Relaxed structures: P6/mmm BaAg5(10-10) on I4/mmm MoSi2(101)

2 cells of BaAg5(10-10) on 4 of MoSi2(101), with [0001] along [11-1]; the film is strained by +2.7% and −0.5% in the plane and −0.8% along its normal. The learned potential PET-MAD placed the film on the substrate, for up to three pairs of terminations. DFT then relaxed up to 6 Å on each side of the interface, with the rest of the substrate held and the rest of the film rigid, and the same atoms of each slab alone.

The interface (30 Ag, 6 Ba, 16 Mo and 32 Si atoms), relaxed in r2SCAN+rVV10:
84
Lattice="-1.599 4.2231 0 -11.1927 -4.2231 0 0 0 38.4" pbc="T T F"
Si -9.593 -1.147 6.567
Si -6.395 -1.147 6.567
Si -3.197 -1.147 6.567
Si -1.598 3.076 6.567
Mo -9.592 -3.581 7.464
Mo -7.993 0.642 7.464
Mo -4.795 0.642 7.464
Mo -1.597 0.642 7.464
Si -11.191 -1.813 8.37
Si -7.993 -1.813 8.37
Si -6.394 2.41 8.37
Si -3.196 2.41 8.37
Si -11.192 -4.218 9.343
Si -9.593 0.005 9.343
Si -6.396 0.005 9.343
Si -3.198 0.005 9.343
Mo -9.594 -2.428 10.364
Mo -7.995 1.795 10.364
Mo -4.797 1.795 10.364
Mo -1.599 1.795 10.364
Si -11.193 -0.625 11.335
Si -7.995 -0.625 11.335
Si -4.797 -0.625 11.335
Si -3.198 3.598 11.335
Si -11.201 -3.03 12.311
Si -9.593 1.197 12.31
Si -6.395 1.195 12.319
Si -3.201 1.193 12.319
Mo -9.597 -1.228 13.281
Mo -6.394 -1.229 13.297
Mo -4.795 2.989 13.297
Mo -1.602 2.992 13.291
Si -11.201 0.566 14.282
Si -7.993 0.565 14.304
Si -4.79 0.565 14.315
Si -1.604 0.559 14.314
Si -11.19 -1.842 15.244
Si -8.015 -1.849 15.254
Si -6.397 2.391 15.285
Si -3.185 2.377 15.306
Mo -9.61 -0.063 16.169
Mo -6.42 -0.067 16.215
Mo -3.198 -0.076 16.2
Mo -1.579 4.164 16.194
Si -9.631 -2.502 17.08
Si -8.014 1.697 17.07
Si -4.806 1.671 17.101
Si -1.495 1.734 17.127
Ag -8.124 -0.985 18.534
Ag -3.003 0.887 18.911
Ag -2.196 3.584 19.073
Ag -10.564 0.38 19.19
Ag -5.089 2.553 19.491
Ag -7.849 1.516 19.606
Ag -11.239 -2.263 19.878
Ag -5.631 -0.065 20.176
Ag -11.987 -0.104 21.737
Ba -8.446 -1.231 21.856
Ag -6.398 2.031 21.95
Ba -2.74 1.004 21.997
Ag -11.189 -2.202 23.573
Ag -5.593 -0.091 23.573
Ag -10.592 0.438 24.411
Ag -7.792 1.493 24.41
Ag -4.995 2.55 24.411
Ag -2.196 3.605 24.41
Ag -8.391 -1.147 25.247
Ag -2.795 0.965 25.247
Ba -11.191 -2.202 26.913
Ba -5.594 -0.09 26.913
Ag -9.191 0.965 26.912
Ag -3.595 3.076 26.912
Ag -8.395 -1.146 28.585
Ag -2.799 0.965 28.585
Ag -10.57 0.446 29.412
Ag -7.814 1.486 29.41
Ag -4.974 2.558 29.412
Ag -2.218 3.598 29.41
Ag -11.186 -2.199 30.187
Ag -5.589 -0.088 30.187
Ag -11.995 -0.09 31.82
Ag -6.399 2.022 31.82
Ba -8.39 -1.143 31.939
Ba -2.793 0.969 31.939

The strained slab of P6/mmm BaAg5(10-10) alone (30 Ag and 6 Ba atoms), relaxed in r2SCAN+rVV10:
36
Lattice="-1.599 4.2231 0 -11.1927 -4.2231 0 0 0 26.88" pbc="T T F"
Ag -8.428 -1.215 6.834
Ag -2.832 0.897 6.834
Ag -10.576 0.388 7.583
Ag -7.88 1.405 7.583
Ag -4.98 2.499 7.583
Ag -2.283 3.517 7.583
Ag -11.227 -2.271 8.135
Ag -5.63 -0.159 8.135
Ba -8.428 -1.216 9.986
Ag -12.025 -0.16 9.981
Ba -2.832 0.895 9.986
Ag -6.429 1.951 9.981
Ag -11.225 -2.272 11.659
Ag -5.628 -0.161 11.659
Ag -10.627 0.368 12.497
Ag -7.828 1.423 12.495
Ag -5.031 2.48 12.497
Ag -2.232 3.535 12.495
Ag -8.427 -1.217 13.333
Ag -2.83 0.895 13.333
Ba -11.226 -2.272 14.998
Ba -5.63 -0.16 14.998
Ag -9.227 0.895 14.998
Ag -3.631 3.006 14.998
Ag -8.431 -1.216 16.67
Ag -2.834 0.895 16.67
Ag -10.606 0.376 17.497
Ag -7.85 1.416 17.495
Ag -5.009 2.488 17.497
Ag -2.254 3.528 17.495
Ag -11.221 -2.269 18.273
Ag -5.625 -0.158 18.273
Ag -12.031 -0.16 19.905
Ag -6.434 1.951 19.905
Ba -8.425 -1.213 20.025
Ba -2.829 0.898 20.025

The interface (30 Ag, 6 Ba, 16 Mo and 32 Si atoms), relaxed in r2SCAN+rVV10:
84
Lattice="-1.599 4.2231 0 -11.1927 -4.2231 0 0 0 40.32" pbc="T T F"
Si -9.593 -1.147 7.27
Si -6.395 -1.147 7.27
Si -3.197 -1.147 7.27
Si -1.598 3.076 7.27
Mo -9.592 -3.581 8.166
Mo -7.993 0.642 8.166
Mo -4.795 0.642 8.166
Mo -1.597 0.642 8.166
Si -11.191 -1.813 9.072
Si -7.993 -1.813 9.072
Si -6.394 2.41 9.072
Si -3.196 2.41 9.072
Si -11.192 -4.218 10.045
Si -9.593 0.005 10.045
Si -6.396 0.005 10.045
Si -3.198 0.005 10.045
Mo -9.594 -2.428 11.067
Mo -7.995 1.795 11.067
Mo -4.797 1.795 11.067
Mo -1.599 1.795 11.067
Si -11.193 -0.625 12.037
Si -7.995 -0.625 12.037
Si -4.797 -0.625 12.037
Si -3.198 3.598 12.037
Si -11.205 -3.034 13.027
Si -9.597 1.194 13.012
Si -6.391 1.199 13.016
Si -3.197 1.196 13.035
Mo -9.595 -1.233 13.982
Mo -6.397 -1.222 13.976
Mo -4.79 2.999 14.008
Mo -1.603 2.986 14.01
Si -11.198 0.556 14.996
Si -8.004 0.578 14.981
Si -4.779 0.576 15.021
Si -1.603 0.562 15.053
Si -7.996 -1.832 15.95
Si -6.395 2.394 15.949
Si -11.172 -1.846 15.991
Si -3.226 2.392 16.07
Mo -12.755 -0.074 16.916
Mo -9.594 -0.051 16.879
Mo -6.409 -0.052 16.853
Mo -3.244 -0.038 16.984
Si -9.542 -2.512 17.802
Si -1.506 1.667 17.832
Si -7.977 1.796 17.77
Si -4.974 1.677 17.903
Ag -4.992 -0.698 19.472
Ag -10.956 -2.658 19.907
Ba -8.354 -0.327 20.067
Ba -3.211 3.108 20.085
Ag -5.898 1.515 21.453
Ag -11.459 -0.517 21.649
Ag -3.781 -0.003 22.428
Ag -6.387 -1.165 22.511
Ag -0.956 1.106 22.511
Ag -9.352 -2.226 22.551
Ag -8.709 0.456 23.281
Ag -3.179 2.613 23.34
Ag -7.938 -1.628 24.959
Ba -11.536 -0.571 24.959
Ag -2.342 0.484 24.959
Ba -5.94 1.541 24.959
Ag -8.737 0.484 26.624
Ag -3.14 2.596 26.624
Ag -9.337 -2.155 27.46
Ag -6.54 -1.098 27.462
Ag -3.741 -0.043 27.46
Ag -0.944 1.013 27.462
Ag -11.535 -0.572 28.298
Ag -5.939 1.54 28.298
Ba -8.74 0.486 29.931
Ba -3.143 2.597 29.931
Ag -10.735 -2.682 29.954
Ag -5.139 -0.57 29.954
Ag -11.537 -0.568 31.765
Ag -5.941 1.543 31.765
Ag -9.291 -2.134 32.349
Ag -6.587 -1.114 32.349
Ag -3.695 -0.022 32.349
Ag -0.991 0.998 32.349
Ag -8.739 0.488 33.101
Ag -3.142 2.6 33.101

The strained slab of P6/mmm BaAg5(10-10) alone (30 Ag and 6 Ba atoms), relaxed in r2SCAN+rVV10:
36
Lattice="-1.599 4.2231 0 -11.1927 -4.2231 0 0 0 26.88" pbc="T T F"
Ba -8.72 0.423 6.803
Ba -3.123 2.534 6.805
Ag -10.718 -2.752 6.948
Ag -5.125 -0.641 6.948
Ag -11.513 -0.64 8.588
Ag -5.919 1.472 8.587
Ag -9.29 -2.214 9.35
Ag -3.693 -0.102 9.348
Ag -0.949 0.933 9.35
Ag -6.544 -1.178 9.353
Ag -8.717 0.414 10.199
Ag -3.121 2.526 10.2
Ag -7.918 -1.699 11.887
Ba -11.516 -0.642 11.887
Ag -2.321 0.413 11.887
Ba -5.919 1.47 11.887
Ag -8.716 0.413 13.553
Ag -3.12 2.525 13.553
Ag -9.317 -2.226 14.389
Ag -6.52 -1.169 14.39
Ag -3.72 -0.114 14.389
Ag -0.923 0.942 14.39
Ag -11.514 -0.643 15.226
Ag -5.918 1.469 15.226
Ag -10.714 -2.753 16.882
Ag -5.118 -0.641 16.882
Ba -8.72 0.415 16.86
Ba -3.123 2.526 16.86
Ag -11.517 -0.639 18.694
Ag -5.92 1.472 18.694
Ag -9.271 -2.205 19.277
Ag -6.567 -1.185 19.278
Ag -3.674 -0.093 19.277
Ag -0.97 0.927 19.278
Ag -8.718 0.417 20.029
Ag -3.122 2.529 20.029
